Relaxed crystal structures

Ag2ZnSnTeS3 (Cm), relaxed in HSE06:
{"group": "Cm", "cell": {"a": 8.207, "b": 7.893, "c": 7.46, "beta": 123.4}, "sites": [["Ag", "4b", 0, 0.2174, 0], ["Zn", "2a", 0.4989, 0, 0.4603], ["Sn", "2a", 0.9823, 0, 0.4743], ["Te", "2a", 0.3803, 0, 0.7305], ["S", "2a", 0.8427, 0, 0.6874], ["S", "4b", 0.3745, 0.2494, 0.2444]]}

Ag2ZnSnTeS3 (P1), relaxed in HSE06:
{"group": "P1", "cell": {"a": 5.923, "b": 6.076, "c": 6.987, "alpha": 65.58, "beta": 64.91, "gamma": 89.81}, "sites": [["Ag", "1a", 0.992, 0.992, 0.981], ["Ag", "1a", 0.7127, 0.2598, 0.5321], ["Zn", "1a", 0.2598, 0.7209, 0.5242], ["Sn", "1a", 0.5115, 0.5099, 1.0034], ["Te", "1a", 0.1241, 0.106, 0.2733], ["S", "1a", 0.6041, 0.6277, 0.2585], ["S", "1a", 0.384, 0.842, 0.7515], ["S", "1a", 0.8832, 0.4079, 0.7534]]}

Cu3TaTe2S2 (Cmm2), relaxed in HSE06:
{"group": "Cmm2", "cell": {"a": 8.033, "b": 8.433, "c": 5.778}, "sites": [["Cu", "2a", 0, 0, 0], ["Cu", "4c", 0.25, 0.25, 0.4726], ["Ta", "2a", 0, 0, 0.4891], ["Te", "4d", 0.2696, 0, 0.7479], ["S", "4e", 0, 0.2209, 0.2578]]}

Cu3TaTe2S2 (Cmm2), relaxed in r2SCAN:
{"group": "Cmm2", "cell": {"a": 7.975, "b": 8.298, "c": 5.691}, "sites": [["Cu", "2a", 0, 0, 0], ["Cu", "4c", 0.25, 0.25, 0.4701], ["Ta", "2a", 0, 0, 0.4892], ["Te", "4d", 0.2724, 0, 0.7523], ["S", "4e", 0, 0.2257, 0.2531]]}

Cd4TeSeS2 (I-42m), relaxed in HSE06:
{"group": "I-42m", "cell": {"a": 6.123, "c": 12.201}, "sites": [["Cd", "8i", 0.2398, 0.2398, 0.3648], ["Te", "2a", 0, 0, 0], ["Se", "2b", 0, 0, 0.5], ["S", "4d", 0, 0.5, 0.25]]}

Cd4TeSeS2 (I-4), relaxed in HSE06:
{"group": "I-4", "cell": {"a": 6.124, "c": 12.18}, "sites": [["Cd", "8g", 0.2748, 0.2601, 0.1293], ["Te", "2a", 0, 0, 0], ["S", "2b", 0, 0, 0.5], ["Se", "2c", 0, 0.5, 0.25], ["S", "2d", 0, 0.5, 0.75]]}
